Relaxed structures: P21/c MoO2(10-1) on Fm-3m Li2S(110)

4 cells of MoO2(10-1) on 5 of Li2S(110), with [101] along [001]; the film is strained by +2.8% and +1.6% in the plane and −3.1% along its normal. The learned potential PET-MAD placed the film on the substrate, for up to three pairs of terminations. DFT then relaxed up to 6 Å on each side of the interface, with the rest of the substrate held and the rest of the film rigid, and the same atoms of each slab alone.

The interface (90 Li, 40 Mo, 80 O and 45 S atoms), relaxed in r2SCAN+rVV10:
255
Lattice="0 5.6598 0 -20.0104 0 0 0 0 43.2" pbc="T T F"
S -20.007 0 6.908
S -16.005 0 6.908
S -12.002 0 6.908
S -8 0 6.908
S -3.998 0 6.908
Li -18.008 1.264 6.979
Li -14.005 1.264 6.979
Li -10.003 1.264 6.979
Li -6.001 1.264 6.979
Li -1.999 1.264 6.979
Li -18.007 4.395 6.973
Li -14.005 4.395 6.973
Li -10.003 4.395 6.973
Li -6.001 4.395 6.973
Li -1.998 4.395 6.973
S -18.008 2.831 8.838
S -14.006 2.831 8.838
S -10.004 2.831 8.838
S -6.002 2.831 8.838
S -2 2.831 8.838
Li -16.008 1.399 8.88
Li -12.006 1.399 8.88
Li -8.004 1.399 8.88
Li -4.002 1.399 8.88
Li 0 1.399 8.88
Li -16.008 4.262 8.881
Li -12.006 4.262 8.881
Li -8.004 4.262 8.881
Li -4.002 4.262 8.881
Li 0 4.262 8.881
S -16.007 0 10.886
S -12.005 0 10.886
S -8.003 0 10.886
S -4.001 0 10.886
S 0.001 0 10.886
Li -18.009 1.413 10.869
Li -14.007 1.413 10.869
Li -10.005 1.413 10.869
Li -6.003 1.413 10.869
Li -2.001 1.413 10.869
Li -18.007 4.248 10.868
Li -14.005 4.248 10.868
Li -10.003 4.248 10.868
Li -6.001 4.248 10.868
Li -1.999 4.248 10.868
Li -16.008 1.415 12.86
Li -12.006 1.415 12.86
Li -8.004 1.415 12.86
Li -4.002 1.415 12.86
Li 0 1.415 12.86
S -18.009 2.83 12.86
S -14.007 2.83 12.86
S -10.005 2.83 12.86
S -6.003 2.83 12.86
S -2.001 2.83 12.86
Li -16.008 4.245 12.86
Li -12.006 4.245 12.86
Li -8.004 4.245 12.86
Li -4.002 4.245 12.86
Li 0 4.245 12.86
S -16.008 0 14.861
S -12.006 0 14.861
S -8.004 0 14.861
S -4.002 0 14.861
S 0 0 14.861
Li -18.009 1.415 14.861
Li -14.007 1.415 14.861
Li -10.005 1.415 14.861
Li -6.003 1.415 14.861
Li -2.001 1.415 14.861
Li -18.009 4.245 14.861
Li -14.007 4.245 14.861
Li -10.005 4.245 14.861
Li -6.003 4.245 14.861
Li -2.001 4.245 14.861
Li -16.008 1.415 16.862
Li -12.006 1.415 16.862
Li -8.004 1.415 16.862
Li -4.002 1.415 16.862
Li 0 1.415 16.862
S -18.009 2.83 16.862
S -14.007 2.83 16.862
S -10.005 2.83 16.862
S -6.003 2.83 16.862
S -2.001 2.83 16.862
Li -16.008 4.245 16.862
Li -12.006 4.245 16.862
Li -8.004 4.245 16.862
Li -4.002 4.245 16.862
Li 0 4.245 16.862
S -3.998 0.013 18.699
Li -6.029 1.399 18.787
Li -1.989 1.421 18.815
Li -6.028 4.264 18.79
Li -1.984 4.301 18.797
S -8.023 5.648 18.809
S -19.987 0.04 18.901
Li -10.003 1.386 18.873
Li -17.995 1.452 18.946
Li -10.002 4.212 18.889
S -16.008 0.001 19.03
Li -14.014 1.391 18.984
Li -14.024 4.196 19.002
Li -17.991 4.264 18.964
S -12.02 5.616 18.971
Li -4.038 1.476 20.569
Li -4.037 4.234 20.581
S -5.992 2.838 20.73
Li -7.892 1.386 20.802
S -2.017 2.903 20.759
Li -7.933 4.252 20.815
Li -0.078 1.531 20.874
S -9.956 2.767 20.882
Li -0.068 4.324 20.901
Li -11.952 1.364 20.971
Li -11.924 4.147 21.028
Li -16.104 1.475 21.103
S -13.972 2.725 21.128
S -18.091 2.922 21.066
Li -15.999 4.25 21.247
S -3.989 0.027 22.304
Li -9.806 1.141 22.612
Li -2.339 1.467 22.592
Li -2.232 4.393 22.605
Li -5.854 1.346 22.672
Li -5.825 4.314 22.686
S -7.811 5.644 22.74
S -0.461 0.2 22.925
Li -13.984 0.783 22.948
Li -9.586 4.049 22.996
Li -18.32 1.486 23.057
S -16.387 0.143 23.195
Li -18.357 4.368 23.218
S -11.762 5.372 23.206
Li -13.409 3.389 23.507
O -10.116 1.808 24.331
O -5.199 1.502 24.451
O -5.164 4.08 24.46
O -14.139 1.624 24.575
O -14.52 4.163 24.746
O -18.853 1.586 24.807
O -19.313 4.103 24.786
O -9.526 4.218 24.922
Mo -10.429 0.164 25.358
Mo -15.373 0.204 25.482
Mo -0.196 0.206 25.468
Mo -5.358 5.632 25.688
Mo -15.166 2.686 25.793
Mo -0.013 2.681 25.812
Mo -10.231 2.762 25.936
Mo -5.286 2.775 25.875
O -1.325 4.292 26.343
O -11.486 4.209 26.401
O -16.409 4.283 26.42
O -11.518 1.325 26.568
O -6.461 1.342 26.613
O -1.386 1.367 26.589
O -6.454 4.226 26.573
O -16.454 1.378 26.661
O -3.856 5.624 26.752
O -8.989 0.045 26.894
O -3.736 2.762 26.904
O -18.954 5.644 26.949
O -13.983 5.651 26.891
O -13.874 2.712 27.118
O -8.815 2.732 27.084
O -18.843 2.715 27.22
Mo -17.753 4.364 27.918
Mo -12.82 4.37 27.921
Mo -2.706 4.363 27.863
Mo -2.775 1.171 27.988
Mo -7.85 4.41 27.973
Mo -17.821 1.159 28.09
Mo -12.866 1.157 28.065
Mo -7.888 1.168 28.091
O -16.81 2.807 28.93
O -11.819 2.788 28.898
O -6.86 2.806 28.939
O -1.791 2.811 28.89
O -1.677 5.543 29.044
O -16.684 5.526 29.081
O -11.708 5.531 29.068
O -6.738 5.557 29.121
O -14.207 4.188 29.24
O -9.24 4.183 29.236
O -4.205 4.186 29.182
O -4.332 1.275 29.325
O -19.195 4.197 29.255
O -19.323 1.259 29.417
O -14.327 1.257 29.391
O -9.34 1.259 29.408
Mo -15.345 2.886 30.247
Mo -10.342 2.886 30.247
Mo -5.34 2.886 30.247
Mo -0.337 2.886 30.247
Mo -15.252 5.376 30.42
Mo -10.25 5.376 30.42
Mo -5.247 5.376 30.42
Mo -0.245 5.376 30.42
O -16.244 1.339 31.319
O -11.242 1.339 31.319
O -6.239 1.339 31.319
O -1.236 1.339 31.319
O -16.339 4.084 31.486
O -11.336 4.084 31.486
O -6.334 4.084 31.486
O -1.331 4.084 31.486
O -18.87 2.733 31.564
O -13.868 2.733 31.564
O -8.865 2.733 31.564
O -3.862 2.733 31.564
O -18.745 5.47 31.727
O -13.742 5.47 31.727
O -8.74 5.47 31.727
O -3.737 5.47 31.727
Mo -17.762 1.424 32.59
Mo -12.759 1.424 32.59
Mo -7.756 1.424 32.59
Mo -2.754 1.424 32.59
Mo -17.814 3.923 32.718
Mo -12.811 3.923 32.718
Mo -7.809 3.923 32.718
Mo -2.806 3.923 32.718
O -16.831 5.56 33.702
O -11.828 5.56 33.702
O -6.826 5.56 33.702
O -1.823 5.56 33.702
O -16.755 2.612 33.845
O -11.752 2.612 33.845
O -6.75 2.612 33.845
O -1.747 2.612 33.845
O -19.201 1.267 33.993
O -14.199 1.267 33.993
O -9.196 1.267 33.993
O -4.194 1.267 33.993
O -19.243 4.052 34.164
O -14.24 4.052 34.164
O -9.238 4.052 34.164
O -4.235 4.052 34.164
Mo -15.389 5.559 34.901
Mo -10.386 5.559 34.901
Mo -5.383 5.559 34.901
Mo -0.381 5.559 34.901
Mo -15.322 2.517 35.051
Mo -10.32 2.517 35.051
Mo -5.317 2.517 35.051
Mo -0.314 2.517 35.051
O -15.892 4.084 36.027
O -10.889 4.084 36.027
O -5.886 4.084 36.027
O -0.884 4.084 36.027
O -15.332 1.145 36.357
O -10.329 1.145 36.357
O -5.327 1.145 36.357
O -0.324 1.145 36.357

The strained slab of P21/c MoO2(10-1) alone (40 Mo and 80 O atoms), relaxed in r2SCAN+rVV10:
120
Lattice="0 5.6598 0 -20.0104 0 0 0 0 25.6" pbc="T T F"
O -15.413 1.549 6.797
O -10.411 1.549 6.796
O -5.409 1.549 6.797
O -0.406 1.549 6.797
O -19.545 4.25 7.21
O -14.539 4.25 7.211
O -9.539 4.25 7.21
O -4.535 4.25 7.211
Mo -15.28 0.136 8.016
Mo -10.277 0.136 8.015
Mo -5.275 0.136 8.016
Mo -0.272 0.136 8.015
Mo -15.204 2.782 8.247
Mo -10.201 2.783 8.246
Mo -5.199 2.783 8.247
Mo -0.196 2.783 8.246
O -16.356 4.285 8.932
O -11.353 4.285 8.931
O -6.351 4.285 8.932
O -1.348 4.285 8.932
O -16.37 1.401 9.164
O -11.369 1.401 9.162
O -6.365 1.401 9.164
O -1.363 1.402 9.162
O -18.884 0.062 9.316
O -13.881 0.061 9.314
O -8.879 0.062 9.316
O -3.876 0.061 9.315
O -18.747 2.765 9.432
O -13.744 2.766 9.43
O -8.742 2.765 9.432
O -3.739 2.765 9.431
Mo -17.796 4.404 10.403
Mo -12.793 4.404 10.403
Mo -7.791 4.404 10.403
Mo -2.788 4.404 10.403
Mo -17.829 1.22 10.532
Mo -12.825 1.22 10.53
Mo -7.823 1.22 10.531
Mo -2.82 1.22 10.531
O -16.844 2.85 11.395
O -11.841 2.849 11.395
O -6.838 2.849 11.395
O -1.835 2.849 11.394
O -16.721 5.575 11.572
O -11.718 5.575 11.572
O -6.715 5.575 11.572
O -1.713 5.575 11.572
O -19.232 4.229 11.67
O -14.229 4.229 11.67
O -9.226 4.229 11.67
O -4.224 4.229 11.67
O -19.341 1.314 11.835
O -14.337 1.315 11.835
O -9.335 1.314 11.835
O -4.333 1.314 11.834
Mo -15.344 2.931 12.71
Mo -10.341 2.931 12.71
Mo -5.339 2.931 12.71
Mo -0.336 2.931 12.71
Mo -15.251 5.421 12.884
Mo -10.249 5.421 12.884
Mo -5.246 5.421 12.884
Mo -0.244 5.421 12.884
O -16.243 1.383 13.783
O -11.24 1.383 13.783
O -6.238 1.383 13.783
O -1.235 1.383 13.783
O -18.869 2.778 14.028
O -13.867 2.778 14.028
O -8.864 2.778 14.028
O -3.861 2.778 14.028
O -16.338 4.129 13.95
O -11.335 4.129 13.95
O -6.333 4.129 13.95
O -1.33 4.129 13.95
O -18.744 5.515 14.191
O -13.741 5.515 14.191
O -8.739 5.515 14.191
O -3.736 5.515 14.191
Mo -17.761 1.468 15.053
Mo -12.758 1.468 15.053
Mo -7.755 1.468 15.053
Mo -2.753 1.468 15.053
Mo -17.813 3.968 15.182
Mo -12.81 3.968 15.182
Mo -7.808 3.968 15.182
Mo -2.805 3.968 15.182
O -16.83 5.605 16.166
O -11.827 5.605 16.166
O -6.825 5.605 16.166
O -1.822 5.605 16.166
O -16.754 2.657 16.309
O -11.751 2.657 16.309
O -6.749 2.657 16.309
O -1.746 2.657 16.309
O -19.201 1.312 16.457
O -14.198 1.312 16.457
O -9.195 1.312 16.457
O -4.193 1.312 16.457
O -19.242 4.096 16.628
O -14.239 4.096 16.628
O -9.237 4.096 16.628
O -4.234 4.096 16.628
Mo -15.387 5.604 17.365
Mo -10.385 5.604 17.365
Mo -5.382 5.604 17.365
Mo -0.38 5.604 17.365
Mo -15.321 2.562 17.514
Mo -10.319 2.562 17.514
Mo -5.316 2.562 17.514
Mo -0.313 2.562 17.514
O -15.89 4.128 18.491
O -10.888 4.128 18.491
O -5.885 4.128 18.491
O -0.883 4.128 18.491
O -15.331 1.19 18.821
O -10.328 1.19 18.821
O -5.326 1.19 18.821
O -0.323 1.19 18.821
